Relaxed surfaces of Fe6Ga2B (Fm-3m)

Miller indices refer to the conventional cell with roughly a = 7.5 Å. A slab's termination, or an adsorbate's site, needn't be the most stable one. Unless it was free, the lattice is the bulk crystal's, which may come from another functional.

A (211) slab (7 B, 42 Fe and 14 Ga atoms, net moment 104.1 μB), relaxed in r2SCAN with the first 22 atoms held:
63
Lattice="5.3092 0 0 0 13.0048 0 0 0 24.8684" pbc="T T F"
Fe 1.25 5.481 10.946
Fe 4.059 5.481 10.946
Fe 1.404 11.858 10.857
Fe 3.905 11.858 10.857
Fe 2.655 9.816 11.579
B 0 0 11.668
Ga 0 3.251 11.668
Ga 0 9.754 11.668
Fe 2.655 3.188 11.757
Fe 1.25 7.523 12.39
Fe 4.059 7.523 12.39
Fe 1.404 1.146 12.479
Fe 3.905 1.146 12.479
Fe 0 5.481 13.112
Ga 2.655 5.419 13.201
B 2.655 8.67 13.201
Ga 2.655 11.921 13.201
Fe 0 11.858 13.289
Fe 1.404 3.188 13.922
Fe 3.905 3.188 13.922
Fe 1.25 9.816 14.011
Fe 4.059 9.816 14.011
Ga 2.655 2.496 7.294
Fe 0 2.573 7.463
Fe 1.288 0.542 8.112
Fe 4.021 0.542 8.112
Fe 1.322 7.327 8.071
Fe 3.987 7.327 8.071
B 0 8.875 8.277
Ga 0 5.201 8.405
Fe 2.655 5.231 8.409
Ga 0 11.392 8.407
Fe 2.655 11.576 8.773
Fe 1.279 3.145 9.355
Fe 4.03 3.145 9.355
Fe 1.39 9.578 9.506
Fe 3.919 9.578 9.506
Fe 0 1.147 10.072
B 2.655 4.338 10.117
Ga 2.655 1.051 10.174
Fe 0 7.531 10.171
Ga 2.655 7.492 10.192
Fe 2.655 1.135 14.698
Ga 0 1.171 14.672
Fe 2.655 7.471 14.718
Ga 0 7.606 14.69
B 0 4.331 14.765
Fe 1.251 12.079 15.371
Fe 4.058 12.079 15.371
Fe 1.364 5.526 15.557
Fe 3.945 5.526 15.557
Fe 0 10.092 16.193
Ga 2.655 10.281 16.401
Fe 0 3.439 16.481
Ga 2.655 3.462 16.476
B 2.655 12.793 16.587
Fe 1.453 8.116 16.699
Fe 3.856 8.116 16.699
Fe 1.33 1.334 16.794
Fe 3.979 1.334 16.794
Fe 2.655 6.073 17.439
Ga 0 6.264 17.636
B 0 8.632 17.777
